Relaxed structures: amorphous SiO2/HfO2 with an oxide layer of 75% Li and 25% Bi

Each slab has the added oxide between SiO2 below and HfO2 above. Learned potentials melted, quenched and relaxed it. DFT then relaxed only its middle, for up to 12 steps.

A slab (Bi2Hf24Li6O102Si24), relaxed in r2SCAN:
158
Lattice="10.5 0 0 0 10.5 0 0 0 28" pbc="T T F"
O 4.412 6.795 5.314
O 7.144 5.593 5.415
O 6.762 8.245 5.453
O 9.366 8.758 5.462
O 7.743 0.365 5.648
O 1.712 7.989 5.644
O 1.966 5.513 5.85
Si 6.051 6.814 5.829
O 9.973 4.476 5.896
Si 2.872 6.86 6.034
Si 7.913 9.271 6.042
O 7.751 3.126 6.193
Si 8.308 4.665 6.218
O 5.55 1.588 6.323
Si 0.274 8.526 6.282
Si 7.18 1.645 6.523
Si 0.908 4.649 6.755
O 0.64 10.018 6.773
O 3.124 0.401 6.874
O 1.903 3.441 7.278
Si 4.538 0.977 7.441
O 5.881 6.712 7.441
O 10.245 7.582 7.481
O 8.402 5.485 7.616
O 3.268 7.054 7.612
Si 1.796 0.036 7.744
O 7.734 9.245 7.691
O 4.245 4.676 7.816
O 7.498 1.3 8.101
O 0.429 5.288 8.188
Si 4.544 6.226 8.199
Si 3.195 3.532 8.29
Si 9.655 6.299 8.266
O 5.365 10.351 8.292
O 4.045 2.17 8.399
O 1.057 1.199 8.638
Si 6.973 10.341 8.65
O 2.264 9.379 8.789
O 4.575 6.422 9.767
O 9.404 6.717 9.787
O 2.865 3.536 9.924
O 9.374 0.601 10.032
Si 0.404 1.011 10.154
O 7.041 10.43 10.227
Li 6.109 3.1 10.28
Si 2.594 9.9 10.339
O 3.231 0.864 10.357
O 6.943 7.124 10.483
Si 8.073 1.04 10.895
O 7.762 2.568 10.878
Si 5.658 6.244 10.95
O 1.108 10.235 10.938
Si 3.424 2.352 10.999
Si 8.458 7.066 11.04
O 0.379 2.38 11.053
O 6.135 4.775 11.226
O 3.547 8.934 11.241
O 4.923 2.415 11.424
Li 7.926 4.264 11.37
O 8.73 8.52 11.67
O 8.626 5.879 12.151
O 4.937 6.969 12.229
Si 4.708 8.576 12.349
O 2.516 2.468 12.399
O 6.186 9.218 12.363
O 8.089 0.477 12.451
Si 0.957 2.912 12.485
Li 5.34 3.729 12.499
Si 7.777 9.379 12.665
O 0.957 4.509 12.828
Li 2.053 7.632 13.406
O 0.074 2.305 13.734
O 0.209 7.334 13.751
O 4.076 8.957 13.793
O 4.533 4.539 13.899
Bi 9.725 5.481 13.947
Li 7.065 1.177 14.03
O 8.195 9.038 14.163
O 0.194 10.333 14.584
O 2.692 6.61 14.775
Bi 2.672 4.527 14.874
Si 10.169 1.299 14.97
O 7.213 4.112 15.035
O 5.904 7.51 15.011
Hf 5.762 5.522 15.062
Hf 9.907 8.574 15.065
Si 5.082 8.947 15.134
O 5.962 10.327 15.158
O 8.546 1.311 15.295
O 8.857 6.837 15.692
O 0.488 1.762 16.328
O 4.206 5.393 16.411
O 3.97 8.795 16.361
O 1.054 8.549 16.597
O 1.325 5.541 16.741
Hf 2.578 7.142 16.748
Hf 7.329 0.25 16.791
O 6.101 1.963 16.771
Hf 7.534 3.466 16.964
O 6.667 5.483 17.033
O 8.964 9.28 17.032
Li 2.177 0.026 17.113
O 6.457 8.894 17.104
Hf 7.688 7.304 17.267
O 9.363 4.069 17.496
O 8.501 1.663 17.864
O 3.805 0.225 18.232
Hf 10.398 2.044 18.227
Hf 0.136 5.382 18.304
Hf 10.486 8.765 18.342
Hf 4.921 1.906 18.438
O 3.95 3.611 18.402
Hf 5.021 5.321 18.375
O 3.892 7.133 18.353
Hf 4.922 8.981 18.384
O 9.256 7.032 18.453
O 0.788 0.166 18.67
O 6.362 0.192 18.797
O 6.491 3.665 18.795
O 1.27 7.205 18.803
O 1.029 3.63 18.866
O 6.382 7.148 18.91
O 5.207 1.912 20.486
O 10.461 1.91 20.461
O 5.207 5.411 20.484
O 10.46 5.409 20.461
O 5.206 8.91 20.485
O 10.46 8.91 20.461
O 2.489 1.904 20.671
O 7.734 1.913 20.669
O 2.488 5.405 20.668
O 7.733 5.41 20.67
O 2.489 8.906 20.671
O 7.732 8.911 20.672
Hf 1.375 0.155 20.949
Hf 1.375 3.655 20.947
Hf 1.374 7.156 20.947
Hf 6.619 0.162 20.966
Hf 6.619 3.661 20.967
Hf 6.619 7.16 20.967
Hf 9.211 1.91 22.049
Hf 9.211 5.409 22.049
Hf 9.21 8.909 22.049
Hf 3.954 1.904 22.068
Hf 3.953 5.405 22.066
Hf 3.955 8.905 22.068
O 0.002 0.16 22.417
O 5.25 0.159 22.441
O 0.005 3.657 22.417
O 5.25 3.659 22.443
O 0.004 7.16 22.416
O 5.25 7.156 22.442
O 2.806 0.154 22.489
O 8.063 0.163 22.484
O 2.807 3.655 22.484
O 8.065 3.662 22.485
O 2.807 7.154 22.485
O 8.065 7.159 22.483

A slab (Bi2Hf24Li6O102Si24), relaxed in r2SCAN:
158
Lattice="10.5 0 0 0 10.5 0 0 0 28" pbc="T T F"
O 4.008 6.889 5.385
O 0.987 2.714 5.523
O 1.86 5.415 5.512
O 1.375 8.033 5.569
O 0.278 0.039 5.716
O 5.607 4.732 5.755
O 6.736 7.254 5.77
O 9.162 8.438 5.923
Si 2.464 6.873 5.982
O 5.872 1.86 6.106
Si 0.933 4.253 6.145
Si 5.41 6.345 6.079
Si 0.179 8.973 6.222
O 9.908 4.815 6.25
Si 1.073 1.298 6.375
O 6.916 9.828 6.369
O 2.594 0.757 6.596
Si 6.163 3.413 6.573
O 7.766 3.491 6.591
Si 7.649 8.38 6.561
Si 6.219 0.589 7.103
Si 8.824 4.387 7.391
O 2.664 7.051 7.602
O 1.383 4.031 7.674
O 5.21 6.527 7.678
O 4.829 0.07 7.799
O 0.377 8.959 7.821
O 0.527 1.597 7.905
Si 3.307 0.58 8.051
O 5.564 3.476 8.073
O 8.032 5.595 8.071
O 7.292 1.156 8.215
O 7.77 8.082 8.171
Si 3.836 6.4 8.529
O 9.531 3.603 8.631
O 3.392 2.081 8.674
Si 0.557 3.048 8.653
O 3.46 4.846 8.652
Si 4.21 3.451 8.937
O 2.446 10.055 9.013
Si 8.06 6.825 9.149
Si 1.149 9.077 9.222
Si 7.151 0.859 9.818
O 4.159 7.168 9.895
O 1.403 7.618 9.855
O 9.431 6.855 10.042
O 1.108 2.844 10.138
O 8.257 10.214 10.127
O 5.673 0.335 10.219
O 6.84 6.75 10.194
O 0.357 9.845 10.415
O 7.539 2.204 10.646
O 4.448 3.602 10.586
Si 0.384 6.794 10.835
O 0.983 5.272 10.888
Si 5.444 7.169 10.899
Li 2.072 0.561 11.029
Si 9.474 10.238 11.191
Si 0.582 3.788 11.371
O 9.47 3.81 11.54
O 9.814 1.278 11.57
O 5.534 8.589 11.629
Si 5.064 10.191 11.623
Si 8.667 2.401 11.802
O 5.176 5.914 11.899
O 3.511 10.357 11.875
Si 4.602 4.397 12.011
O 0.506 7.275 12.357
O 9.028 9.464 12.499
O 5.974 0.458 12.731
O 1.245 3.111 12.669
O 3.238 4.585 12.926
O 5.664 3.622 12.964
O 8.117 2.396 13.283
Li 1.867 6.256 13.466
Li 7.504 10.156 13.451
Si 2.505 3.296 13.708
Bi 7.358 4.705 13.722
O 3.54 2.091 13.806
Li 3.104 0.068 13.918
Bi 10.141 8.323 14.173
Hf 5.58 1.612 14.338
O 6.532 6.381 14.704
O 0.85 10.008 14.692
Li 8.527 1.814 15.029
O 4.659 0.055 15.128
O 1.843 3.686 15.117
O 1.163 6.994 15.065
O 7.173 0.519 15.166
O 6.902 3.334 15.281
O 9.975 1.714 16.494
Hf 6.153 6.896 16.539
O 4.68 8.335 16.581
O 9.995 8.615 16.623
Hf 6.057 10.123 16.613
O 5.123 2.001 16.677
O 4.898 5.107 16.721
Hf 0.646 10.325 16.678
Hf 0.97 3.176 16.846
O 0.01 5.028 16.783
O 7.237 8.499 16.875
Hf 0.785 7.117 16.999
O 2.085 1.292 17.107
Hf 6.297 3.671 17.147
O 7.463 5.534 17.332
O 1.924 8.952 17.416
O 7.321 0.502 17.969
O 2.554 3.561 18.029
Hf 3.76 1.747 18.122
O 2.469 6.618 18.055
Hf 3.651 8.433 18.233
Li 8.736 8.745 18.184
Hf 8.901 1.505 18.323
O 7.852 3.277 18.303
Hf 9.143 4.997 18.285
Hf 3.739 5.152 18.339
O 4.561 10.341 18.462
O 10.246 0.003 18.646
O 10.349 3.28 18.711
O 4.999 6.847 18.748
O 10.095 6.752 18.711
O 4.995 3.397 18.792
O 3.785 1.596 20.389
O 9.036 1.599 20.378
O 3.785 5.095 20.389
O 9.039 5.101 20.375
O 3.782 8.603 20.39
O 9.036 8.61 20.375
O 1.067 1.6 20.58
O 6.314 1.597 20.583
O 1.068 5.097 20.577
O 6.314 5.1 20.575
O 1.065 8.601 20.582
O 6.311 8.6 20.576
Hf 5.2 3.348 20.869
Hf 10.453 3.348 20.86
Hf 5.199 6.849 20.87
Hf 10.455 6.849 20.858
Hf 5.197 10.349 20.872
Hf 10.451 10.352 20.862
Hf 2.537 1.597 21.975
Hf 7.791 1.598 21.965
Hf 2.536 5.095 21.973
Hf 7.79 5.1 21.96
Hf 2.535 8.598 21.976
Hf 7.788 8.6 21.961
O 3.834 3.344 22.345
O 9.084 3.35 22.331
O 3.834 6.847 22.345
O 9.086 6.852 22.328
O 9.085 10.352 22.338
O 1.389 3.349 22.396
O 6.644 3.352 22.391
O 1.392 6.846 22.391
O 6.645 6.851 22.389
O 1.389 10.35 22.396
O 3.833 10.348 22.351
O 6.643 10.347 22.394

A slab (Bi2Hf24Li6O102Si24), relaxed in r2SCAN:
158
Lattice="10.5 0 0 0 10.5 0 0 0 28" pbc="T T F"
O 7.545 0.778 5.238
O 10.329 0.141 5.354
O 1.851 8.677 5.466
O 4.796 1.503 5.582
O 2.276 0.732 5.732
O 2.401 5.958 5.684
O 6.737 3.185 5.75
Si 8.825 0.057 5.967
Si 6.364 1.635 5.995
O 4.416 7.71 5.967
O 8.548 8.969 5.962
Si 2.773 7.508 6.119
Si 1.202 10.078 6.059
O 2.776 3.269 6.242
O 6.147 5.694 6.162
Si 3.366 1.736 6.349
O 0.393 4.509 6.698
Si 2.027 4.667 6.652
Si 6.69 4.343 6.862
O 9.346 6.672 6.903
Si 5.548 6.995 6.924
Si 8.456 7.984 7.227
O 8.212 4.478 7.405
O 6.854 7.806 7.436
O 8.913 0.657 7.499
Si 9.656 5.201 7.514
O 6.475 1.238 7.577
O 0.888 9.844 7.65
O 2.497 7.604 7.719
O 3.584 1.217 7.864
O 5.593 3.934 8.005
O 2.55 5.073 8.14
O 4.798 6.534 8.284
O 9.142 8.653 8.532
Si 7.773 1.135 8.561
Si 3.217 6.475 8.63
Si 0.05 9.358 8.952
O 10.115 5.268 9.061
Si 3.572 1.287 9.431
O 7.63 2.563 9.353
Si 6.027 3.26 9.475
O 0.62 7.907 9.568
O 7.361 0.013 9.712
O 3.61 10.202 9.822
O 4.913 2.103 9.881
O 2.167 1.88 10.016
O 0.264 10.46 10.101
O 3.338 6.448 10.203
Si 10.415 6.549 10.175
O 6.131 4.182 10.747
Si 1.197 1.014 11.041
O 9.03 6.857 10.967
Li 8.848 2.122 11.096
O 1.044 6.257 11.336
Si 6.832 10.295 11.307
Si 3.6 9.829 11.401
Si 2.56 6.832 11.546
Li 5.386 5.573 11.657
O 5.204 10.074 11.733
O 3.023 8.369 11.776
O 7.473 8.843 11.776
O 0.073 1.791 11.851
O 2.371 0.279 11.979
O 7.376 1.138 12.012
Li 6.372 2.814 12.061
Si 8.226 7.474 12.252
O 3.324 5.961 12.691
O 7.134 6.272 12.724
O 9.017 4.578 13.462
O 9.148 7.78 13.542
O 1.375 4.597 13.736
O 6.505 3.738 13.756
Si 7.483 5.062 13.835
Bi 9.33 1.129 13.977
Si 2.448 5.798 14.09
O 1.634 7.188 14.254
Si 10.383 4.394 14.363
O 7.319 0.975 14.929
O 4.004 1.621 14.901
O 10.434 2.846 14.853
O 0.063 10.076 14.867
Hf 5.838 2.237 15.136
Hf 10.482 8.079 15.059
O 3.479 5.334 15.233
Li 1.874 2.564 15.302
O 7.326 5.677 15.318
O 10.313 5.596 15.492
Li 7.41 7.598 15.749
Bi 3.639 0.087 16.433
O 8.96 8.704 16.497
O 1.343 8.635 16.62
O 5.938 8.665 16.628
O 1.713 1.114 16.676
O 5.551 3.536 16.733
O 5.694 0.931 16.846
O 8.97 0.815 16.977
O 8.862 3.56 17.006
O 1.939 3.925 17.035
Hf 3.842 4.968 17.177
Hf 7.314 10.109 17.213
Hf 0.174 10.296 17.187
Hf 7.33 4.914 17.272
Hf 10.444 5.004 17.459
O 3.459 6.796 17.737
O 8.738 6.087 17.848
O 5.717 5.945 17.864
O 3.677 1.312 18.296
Hf 1.927 2.417 18.438
Hf 5.329 7.853 18.38
Hf 8.949 2.226 18.533
Hf 5.509 2.268 18.526
O 0.848 6.33 18.476
Hf 1.908 7.921 18.469
O 0.259 1.233 18.701
Li 9.071 7.769 18.674
O 7.209 1.116 18.754
O 7.128 3.682 18.941
O 3.794 3.778 18.896
O 7.087 8.934 18.877
O 3.715 9.02 18.896
O 0.258 9.127 18.895
O 0.136 3.673 18.974
O 1.949 2.566 20.601
O 5.45 2.566 20.598
O 8.953 2.568 20.596
O 1.942 7.818 20.593
O 5.451 7.816 20.593
O 8.961 7.818 20.593
O 1.948 5.092 20.789
O 5.449 5.091 20.79
O 8.95 5.094 20.785
O 1.949 10.345 20.787
O 5.451 10.341 20.789
O 8.952 10.345 20.784
Hf 0.198 3.975 21.081
Hf 3.697 3.977 21.083
Hf 7.2 3.978 21.08
Hf 0.2 9.226 21.078
Hf 3.698 9.23 21.076
Hf 7.203 9.229 21.075
Hf 1.949 1.311 22.182
Hf 5.451 1.313 22.18
Hf 8.952 1.311 22.178
Hf 1.947 6.565 22.177
Hf 5.45 6.564 22.176
Hf 8.952 6.564 22.176
O 3.696 7.857 22.544
O 7.203 7.856 22.545
O 0.2 0.16 22.605
O 3.7 0.165 22.604
O 7.201 0.164 22.603
O 0.196 2.603 22.554
O 3.7 2.606 22.556
O 7.202 2.606 22.551
O 0.197 5.412 22.605
O 3.698 5.417 22.605
O 7.2 5.416 22.603
O 0.201 7.855 22.556

A slab (Bi2Hf24Li6O102Si24), relaxed in r2SCAN:
158
Lattice="10.5 0 0 0 10.5 0 0 0 28" pbc="T T F"
O 3.939 5.173 5.247
O 6.318 6.711 5.224
O 8.316 8.392 5.402
O 9.181 1.003 5.544
O 1.421 1.264 5.478
O 1.202 4.577 5.542
O 3.978 0.631 5.678
O 8.992 4.563 5.74
O 10.44 6.802 5.75
O 5.67 9.144 5.71
O 0.269 9.429 5.678
O 6.534 1.057 5.903
Si 5.37 5.598 5.915
Si 6.825 8.054 5.985
Si 0.126 0.5 6.061
O 6.305 4.277 6.072
Si 2.709 4.539 6.134
Si 9.786 8.22 6.109
Si 10.389 5.257 6.223
Si 2.78 1.459 6.347
Si 5.329 0.082 6.353
O 3.137 3.019 6.432
Si 7.97 1.132 6.625
Si 7.769 4.099 6.73
O 8.038 2.604 7.26
O 4.993 6.322 7.316
O 2.613 5.385 7.519
O 7.034 8.044 7.614
O 0.086 0.824 7.674
O 9.595 8.329 7.724
O 8.042 10.459 7.737
O 2.591 0.856 7.848
O 10.423 5.112 7.857
O 5.168 0.045 7.976
O 7.86 4.992 8.08
Si 8.206 8.943 8.303
Si 3.793 6.082 8.359
Si 1.27 0.757 8.775
Si 9.235 4.966 8.949
O 5.069 2.456 9
O 3.07 7.408 9.115
O 1.43 9.708 9.268
Si 5.168 0.871 9.382
O 4.334 5.067 9.472
O 9.632 3.648 9.797
Si 1.881 8.287 9.915
O 8.469 8.77 9.871
O 1.475 1.734 10.034
O 8.897 6.137 9.978
O 0.503 7.457 9.969
Si 4.79 3.663 10.067
O 6.447 0.521 10.35
O 3.881 0.587 10.394
Si 9.455 7.564 10.442
O 6.175 3.884 10.827
Si 2.792 1.702 11.019
O 3.584 3.128 11.036
O 8.805 1.531 11.09
Si 9.512 3.013 11.286
O 2.267 8.651 11.459
Si 7.435 0.846 11.627
O 9.267 7.711 12.001
O 8.446 3.952 12.117
O 0.333 2.929 12.17
Li 3.835 9.847 12.151
Si 6.86 3.667 12.271
O 2.551 1.254 12.538
O 6.722 2.019 12.587
O 7.764 10.106 12.588
Si 1.934 8.459 13.119
O 6.196 4.606 13.337
O 1.126 7.08 13.402
Bi 9.617 6.531 13.607
O 3.493 8.607 13.555
Bi 0.665 1.404 13.743
Li 3.321 2.911 13.764
O 1.063 9.645 13.815
Si 7.628 9.417 14.112
O 6.074 9.095 14.265
Li 7.255 1.677 14.538
O 8.58 8.14 14.485
O 1.848 2.595 14.98
Hf 4.671 7.843 15.077
O 8.051 0.104 15.157
O 4.334 3.548 15.168
O 7.58 3.235 15.378
Hf 6.009 4.486 15.35
O 3.053 6.748 15.428
O 6.031 6.457 15.572
Li 0.481 8.982 15.597
Hf 2.859 3.21 16.622
O 8.709 5.33 16.919
O 9.534 1.719 16.99
O 4.342 8.49 16.956
O 1.687 8.816 17.02
O 9.512 8.768 16.986
Hf 8.323 0.039 17.238
O 3.812 1.58 17.159
Hf 8.229 3.393 17.321
Hf 2.705 7.095 17.332
O 3.514 5.068 17.385
O 6.254 4.074 17.514
Hf 8.157 7.152 17.505
O 6.982 9.057 17.625
Li 2.821 10.335 17.636
O 6.972 1.498 17.825
O 1.38 3.143 17.979
O 6.451 6.71 18.532
O 1.133 6.841 18.512
Hf 5.149 1.659 18.613
Hf 0.316 8.736 18.603
Hf 0.207 1.734 18.708
Hf 5.038 5.18 18.681
Hf 5.394 8.53 18.68
O 1.304 0.092 18.763
Li 0.311 5.171 18.926
O 9.213 3.309 19.119
O 3.977 7.012 19.106
O 9.148 7.225 19.129
O 4.433 10.345 19.099
O 9.245 10.447 19.077
O 4.264 3.361 19.219
O 0.014 1.673 20.792
O 5.264 1.673 20.794
O 0.014 5.182 20.79
O 5.264 5.178 20.794
O 0.016 8.68 20.791
O 5.265 8.679 20.793
O 2.737 1.683 20.987
O 7.986 1.684 20.987
O 2.737 5.182 20.988
O 7.986 5.183 20.986
O 2.737 8.682 20.987
O 7.988 8.681 20.987
Hf 3.851 3.433 21.28
Hf 9.1 3.434 21.276
Hf 3.852 6.933 21.277
Hf 9.102 6.932 21.275
Hf 3.853 10.432 21.277
Hf 9.103 10.432 21.275
Hf 1.266 1.679 22.376
Hf 6.517 1.68 22.378
Hf 1.266 5.181 22.376
Hf 6.517 5.181 22.378
Hf 1.266 8.681 22.376
Hf 6.518 8.681 22.377
O 10.474 3.433 22.746
O 5.224 6.935 22.75
O 10.473 6.934 22.748
O 5.224 10.433 22.749
O 10.473 10.432 22.748
O 2.414 3.431 22.804
O 5.224 3.431 22.751
O 7.665 3.433 22.803
O 2.414 6.931 22.801
O 7.666 6.93 22.802
O 2.414 10.431 22.8
O 7.665 10.431 22.8

A slab (Bi2Hf24Li6O102Si24), relaxed in r2SCAN:
158
Lattice="10.5 0 0 0 10.5 0 0 0 28" pbc="T T F"
O 1.486 5.811 5.18
O 2.027 2.975 5.436
O 1.448 0.438 5.474
O 0.643 8.482 5.537
O 9.312 0.175 5.855
O 3.98 1.221 5.851
O 10.128 4.132 5.933
Si 1.259 4.335 5.894
O 6.756 0.891 6.017
Si 1.515 7.2 6.089
O 5.111 9.277 6.098
Si 0.287 9.986 6.096
Si 2.407 1.551 6.17
O 3.102 7.544 6.303
Si 5.26 0.381 6.422
Si 8.188 0.898 6.829
Si 4.492 8.036 6.981
O 7.865 5.227 7.11
O 8.543 2.497 7.156
Si 9.067 4.085 7.188
O 5.612 6.841 7.177
O 1.867 4.511 7.397
O 0.76 6.857 7.495
O 0.387 9.993 7.719
O 2.063 1.444 7.8
O 5.217 0.581 8.023
Si 6.961 6.324 7.975
O 8.077 10.421 8.174
Si 0.943 5.465 8.317
O 10.018 4.666 8.439
O 7.754 7.709 8.408
O 4.125 8.691 8.438
Si 0.948 0.635 8.72
Si 7.764 9.152 9.126
Si 4.861 9.972 9.131
O 10.341 1.637 9.444
O 6.778 5.43 9.386
O 1.705 5.569 9.689
O 6.259 9.387 9.704
O 1.704 0.006 9.951
O 8.34 3.226 10.224
O 4.173 0.076 10.418
O 8.685 8.969 10.408
Si 7.378 4.483 10.631
Si 9.448 2.112 10.773
Si 2.721 0.043 11.198
Si 1.843 5.962 11.245
Bi 5.144 7.438 11.248
O 8.528 0.874 11.269
O 0.748 7.175 11.418
O 6.056 4.03 11.505
O 8.332 5.381 11.609
O 3.362 6.411 11.558
O 2.477 9.078 11.815
Si 8.87 9.868 11.764
O 10.327 2.59 12.081
O 10.439 9.691 12.069
O 2.873 1.164 12.292
O 1.57 4.791 12.285
Si 1.026 8.517 12.275
Li 4.9 0.737 12.377
O 5.064 9.068 12.527
Li 2.108 2.912 12.602
Li 10.207 4.831 12.607
O 6.612 6.938 12.778
O 7.929 9.399 12.965
Si 7.813 5.864 13.119
Si 5.788 3.869 13.157
Li 3.074 5.577 13.309
O 5.505 2.281 13.448
O 7.143 4.526 13.784
O 4.609 4.731 13.821
O 1.078 8.213 13.82
Si 10.396 2.461 13.87
O 9.079 6.364 13.926
Hf 6.324 8.819 14.01
O 9.522 1.154 14.181
Li 2.522 0.748 14.333
O 9.889 3.934 14.283
O 3.552 7.173 14.283
O 1.425 2.344 14.4
O 5.763 0.076 14.778
Si 2.241 7.915 14.939
Si 5.347 1.642 15.038
O 6.416 7.314 15.347
O 3.807 1.756 15.546
Hf 10.031 5.537 15.642
Hf 4.802 6.032 15.576
O 1.419 6.635 15.627
O 2.51 9.399 15.553
Bi 8.895 10.2 15.594
O 6.381 2.494 15.873
Hf 2.34 2.894 16.601
O 3.581 4.655 16.592
O 9.318 7.314 16.616
O 0.951 4.36 16.656
O 8.534 4.763 16.745
O 3.871 7.302 16.789
O 8.62 1.25 16.923
O 10.434 9.8 16.861
O 5.934 5.422 17.244
O 1.269 1.437 17.424
Hf 7.672 3.007 17.374
Hf 7.534 6.721 17.368
Hf 2.088 6.072 17.548
Hf 2.042 9.992 17.515
O 1.662 8.031 17.779
O 6.389 8.218 17.992
O 3.181 3.054 18.523
Hf 9.918 0.805 18.574
O 6.205 3.061 18.628
Hf 4.719 4.287 18.556
O 0.5 6.113 18.648
Hf 4.586 8.038 18.561
Hf 10.237 8.079 18.575
O 3.644 9.747 18.718
O 8.981 2.709 18.922
Li 9.846 4.67 18.852
O 3.618 6.159 19.018
O 8.466 6.49 19.034
O 8.789 9.696 18.979
O 0.842 9.882 19.128
O 4.653 1.007 20.667
O 9.9 1.017 20.655
O 4.657 4.51 20.664
O 9.901 4.514 20.658
O 4.657 8.002 20.67
O 9.904 8.011 20.659
O 2.126 1.002 20.851
O 7.372 1.017 20.858
O 2.126 4.502 20.852
O 7.374 4.519 20.863
O 2.13 8.001 20.858
O 7.375 8.014 20.862
Hf 3.242 2.754 21.144
Hf 8.488 2.767 21.143
Hf 3.244 6.25 21.148
Hf 8.49 6.266 21.147
Hf 3.243 9.753 21.149
Hf 8.487 9.766 21.142
Hf 0.653 1.005 22.239
Hf 0.654 4.503 22.242
Hf 0.655 8.003 22.243
Hf 5.904 1.012 22.252
Hf 5.903 4.512 22.254
Hf 5.905 8.01 22.256
O 4.61 2.762 22.621
O 9.86 2.762 22.615
O 4.607 6.254 22.629
O 9.858 6.26 22.62
O 4.606 9.759 22.628
O 9.857 9.766 22.613
O 1.802 2.751 22.665
O 7.053 2.763 22.674
O 1.799 6.25 22.666
O 7.052 6.266 22.68
O 1.798 9.752 22.666
O 7.049 9.764 22.671

A slab (Bi2Hf24Li6O102Si24), relaxed in r2SCAN:
158
Lattice="10.5 0 0 0 10.5 0 0 0 28" pbc="T T F"
O 3.78 10.468 5.195
O 1.109 0.936 5.274
O 9.047 0.356 5.485
O 6.567 9.819 5.454
O 8.426 7.992 5.612
Si 2.573 0.771 5.955
Si 8.095 9.594 5.986
Si 10.237 1.318 6.109
O 10.096 2.97 6.119
O 6.473 6.124 6.111
Si 5.128 10.182 6.119
O 3.135 2.263 6.293
O 8.878 5.301 6.358
Si 7.968 6.648 6.468
O 5.051 3.951 6.639
O 5.435 1.147 6.801
O 4.681 8.892 7.004
Si 4.541 2.48 7.089
Si 9.962 4.317 7.081
Si 5.628 5.337 7.262
O 0.673 5.413 7.361
O 2.347 10.496 7.39
O 8.275 9.634 7.599
O 10.433 0.871 7.664
O 2.32 7.533 7.779
O 4.578 6.407 7.869
O 7.896 7.128 8.037
Si 3.906 7.888 8.018
O 10.276 7.886 8.242
Si 0.96 6.769 8.255
Si 1.273 0.52 8.495
O 9.624 3.639 8.528
O 6.603 4.826 8.46
Si 8.754 8.41 8.551
O 4.354 2.448 8.696
O 1.915 1.785 9.288
O 2.636 4.293 9.404
O 4.131 8.358 9.543
Si 3.124 2.776 9.691
O 1.048 9.947 9.727
O 1.055 6.34 9.806
Si 8.998 3.395 9.978
Si 7.055 4.671 9.99
O 8.472 8.922 10.044
O 7.371 3.045 10.064
O 8.632 5.011 10.379
Si 2.049 5.297 10.521
O 9.931 2.599 10.96
O 6.119 5.522 10.99
Si 3.778 7.741 10.986
O 3.288 6.212 11.093
O 3.601 2.754 11.247
Si 1.166 9.512 11.295
Si 8.74 8.645 11.619
O 2.558 8.658 11.57
O 10.382 8.593 11.741
O 1.407 4.553 11.766
O 7.859 7.315 11.943
O 5.154 7.806 11.896
Si 6.382 6.666 12.129
O 1.304 0.254 12.315
Bi 10.042 3.94 12.729
O 8.232 9.766 12.669
Si 3.91 2.947 12.834
O 5.333 2.325 13.231
Li 2.265 5.417 13.248
O 3.793 4.392 13.614
O 6.23 6.054 13.582
Si 1.45 1.115 13.694
O 2.9 1.902 13.664
O 0.268 2.203 13.821
Bi 4.125 9.221 14.007
O 0.707 5.259 14.123
O 6.042 10.345 14.117
Si 7.581 9.787 14.185
O 7.602 8.3 14.817
O 4.008 7.355 14.865
O 1.518 0.132 14.995
Hf 4.977 5.542 15.017
O 8.375 0.309 15.149
Hf 5.241 1.759 15.144
Li 9.505 1.855 15.174
O 9.018 4.264 15.164
Li 10.29 8.743 15.273
Si 10.241 5.357 15.397
O 6.035 3.765 15.451
O 9.8 6.9 15.632
O 4.172 10.466 15.742
Hf 7.954 7.458 16.623
O 6.484 1.578 16.668
O 3.857 2.335 16.675
O 0.644 4.844 16.692
O 6.091 6.238 16.711
Hf 7.639 3.79 16.755
O 3.613 5.299 16.767
Hf 2.599 0.495 16.853
O 9.451 9.114 16.915
O 8.946 2.18 16.999
O 1.301 1.992 17.214
Hf 7.979 0.184 17.321
O 8.472 5.54 17.336
Hf 2.387 3.781 17.424
Li 2.654 7.11 17.42
O 6.966 8.946 17.513
O 1.855 9.434 17.752
O 6.248 3.829 18.285
O 1.041 7.046 18.343
Hf 4.964 5.556 18.352
Hf 5.316 1.95 18.485
Hf 10.268 2.288 18.542
Hf 10.201 5.568 18.501
Hf 0.077 8.795 18.518
O 3.766 0.551 18.744
Li 3.508 9.082 18.822
O 9.497 0.333 18.87
O 6.741 0.656 18.921
O 1.085 3.91 18.923
O 3.778 3.859 18.938
O 3.965 7.221 18.896
O 9.031 3.794 19.002
O 9.076 7.377 18.964
Li 6.354 9.333 19.223
O 5.058 2.098 20.609
O 10.305 2.098 20.603
O 5.057 5.6 20.609
O 10.308 5.594 20.601
O 5.061 9.095 20.607
O 10.307 9.095 20.603
O 2.533 2.101 20.805
O 7.778 2.099 20.796
O 2.531 5.602 20.803
O 7.78 5.602 20.796
O 2.53 9.103 20.805
O 7.782 9.099 20.797
Hf 3.646 0.351 21.096
Hf 8.896 0.351 21.085
Hf 8.895 3.85 21.083
Hf 3.647 3.853 21.094
Hf 3.644 7.353 21.095
Hf 8.897 7.35 21.084
Hf 1.059 2.1 22.189
Hf 6.312 2.098 22.191
Hf 1.058 5.598 22.189
Hf 6.314 5.6 22.19
Hf 1.057 9.099 22.19
Hf 6.314 9.097 22.191
O 5.02 0.349 22.566
O 7.462 0.349 22.612
O 10.266 0.349 22.558
O 2.206 0.351 22.62
O 2.207 3.85 22.617
O 5.019 3.852 22.566
O 7.46 3.85 22.609
O 10.265 3.85 22.557
O 7.462 7.348 22.614
O 10.265 7.35 22.558
O 2.205 7.35 22.618
O 5.019 7.355 22.565
